Relaxed structures: Pm-3m MgAg(110) on F-43m ZnS(110)

4 cells of MgAg(110) on 3 of ZnS(110), with [001] along [1-1-2]; the film is strained by +0.1% and +0.1% in the plane and +0.1% along its normal. The learned potential PET-MAD placed the film on the substrate, for up to three pairs of terminations. DFT then relaxed up to 6 Å on each side of the interface, with the rest of the substrate held and the rest of the film rigid, and the same atoms of each slab alone.

The interface (20 Ag, 20 Mg, 30 S and 30 Zn atoms), relaxed in r2SCAN+rVV10:
100
Lattice="3.7975 5.3705 0 -7.595 5.3705 0 0 0 43.2" pbc="T T F"
S -3.799 4.121 7.235
S -0.002 4.121 7.235
S -3.799 9.491 7.235
Zn -1.902 3.067 7.8
Zn 1.896 3.067 7.8
Zn -1.902 8.438 7.8
Zn -3.796 5.366 9.175
Zn 0.002 5.366 9.175
Zn -3.796 10.737 9.175
S -1.898 1.343 9.277
S -5.695 6.714 9.277
S -1.898 6.714 9.277
S -3.796 4.047 11.134
S 0.001 4.047 11.134
S -3.796 9.418 11.134
Zn -1.898 2.696 11.183
Zn 1.9 2.696 11.183
Zn -1.898 8.066 11.183
Zn 0 0 13.054
S -1.899 1.343 13.054
Zn -3.798 5.37 13.054
Zn 0 5.37 13.054
S -5.696 6.713 13.054
S -1.899 6.713 13.054
Zn -1.899 2.685 14.953
Zn 1.899 2.685 14.953
S -3.797 4.028 14.953
S 0 4.028 14.953
Zn -1.899 8.056 14.953
S -3.798 9.398 14.953
Zn 0 0 16.851
S -1.899 1.343 16.851
Zn -3.798 5.37 16.851
Zn 0 5.37 16.851
S -5.696 6.713 16.851
S -1.899 6.713 16.851
Zn -1.899 2.685 18.75
Zn 1.899 2.685 18.75
S -3.797 4.028 18.75
S 0 4.028 18.75
Zn -1.899 8.056 18.75
S -3.798 9.398 18.75
Zn 0.001 0.029 20.643
Zn -3.795 5.358 20.649
S -5.684 6.705 20.613
S -1.889 6.678 20.601
S -1.897 1.364 20.7
Zn 0.021 5.367 20.658
Zn -1.882 8.033 22.441
Zn 1.885 2.716 22.46
S -3.777 9.374 22.504
S -3.8 4.034 22.552
S -0.011 4.036 22.56
Zn -1.892 2.646 22.673
S -5.823 6.796 24.337
Zn -3.909 5.41 24.44
S -1.884 6.718 24.372
Zn -0.066 5.126 24.598
Zn -3.116 10.03 24.62
S -2.087 1.55 24.728
Mg -0.216 8.137 26.061
Mg 1.709 2.868 26.4
Ag -1.129 3.182 26.705
Mg -2.32 5.725 26.704
Mg 3.212 5.777 26.685
Ag -5.079 5.315 26.825
Ag -3.139 8.566 26.802
Ag 0.501 5.392 27.07
Ag 0.62 1.711 28.824
Ag -1.263 7.172 28.773
Ag -3.337 4.228 28.928
Mg -2.245 1.649 29.029
Ag 2.355 4.268 28.988
Mg -4.152 6.999 28.981
Mg -0.541 4.316 29.188
Mg -6.188 4.381 29.158
Ag -1.398 2.989 31.37
Mg 1.45 2.989 31.37
Ag -5.195 5.675 31.37
Mg -2.347 5.675 31.37
Ag 0.501 5.675 31.37
Mg 3.349 5.675 31.37
Ag -3.297 8.36 31.37
Mg -0.448 8.36 31.37
Mg -0.449 4.333 33.635
Mg -4.246 7.018 33.635
Mg 1.45 7.018 33.635
Mg -2.348 9.703 33.635
Ag 0.501 1.647 33.707
Ag -3.297 4.333 33.707
Ag 2.399 4.333 33.707
Ag -1.398 7.018 33.707
Ag -1.399 2.992 35.85
Ag -5.196 5.677 35.85
Ag 0.5 5.677 35.85
Ag -3.298 8.362 35.85
Mg 1.448 2.993 36.062
Mg -2.35 5.678 36.062
Mg 3.346 5.678 36.062
Mg -0.451 8.363 36.062

The strained slab of Pm-3m MgAg(110) alone (20 Ag and 20 Mg atoms), relaxed in r2SCAN+rVV10:
40
Lattice="3.7975 5.3705 0 -7.595 5.3705 0 0 0 23.04" pbc="T T F"
Mg -0.422 0.325 6.771
Mg -4.218 3.009 6.772
Mg 1.478 3.009 6.772
Mg -2.321 5.695 6.772
Ag -1.37 3.01 6.978
Ag -5.17 5.693 6.978
Ag 0.528 5.694 6.978
Ag -3.269 8.382 6.978
Mg -2.319 1.666 9.21
Ag 0.529 1.665 9.153
Mg -6.116 4.351 9.211
Ag -3.268 4.351 9.153
Mg -0.42 4.351 9.211
Ag 2.428 4.351 9.153
Mg -4.218 7.037 9.21
Ag -1.37 7.036 9.153
Mg -0.421 0.323 11.528
Mg -4.219 3.009 11.528
Ag -1.371 3.009 11.528
Mg 1.477 3.009 11.528
Ag -5.168 5.694 11.528
Mg -2.32 5.694 11.528
Ag 0.528 5.694 11.528
Ag -3.269 8.379 11.528
Mg -2.321 1.667 13.792
Mg -6.118 4.352 13.792
Mg -0.422 4.352 13.792
Mg -4.219 7.037 13.792
Ag 0.528 1.667 13.865
Ag -3.27 4.352 13.865
Ag 2.426 4.352 13.865
Ag -1.371 7.037 13.865
Ag -1.372 3.011 16.008
Ag -5.169 5.696 16.008
Ag 0.527 5.696 16.008
Ag -3.27 8.382 16.008
Mg -0.424 0.327 16.22
Mg -4.222 3.012 16.22
Mg 1.475 3.012 16.22
Mg -2.323 5.697 16.22
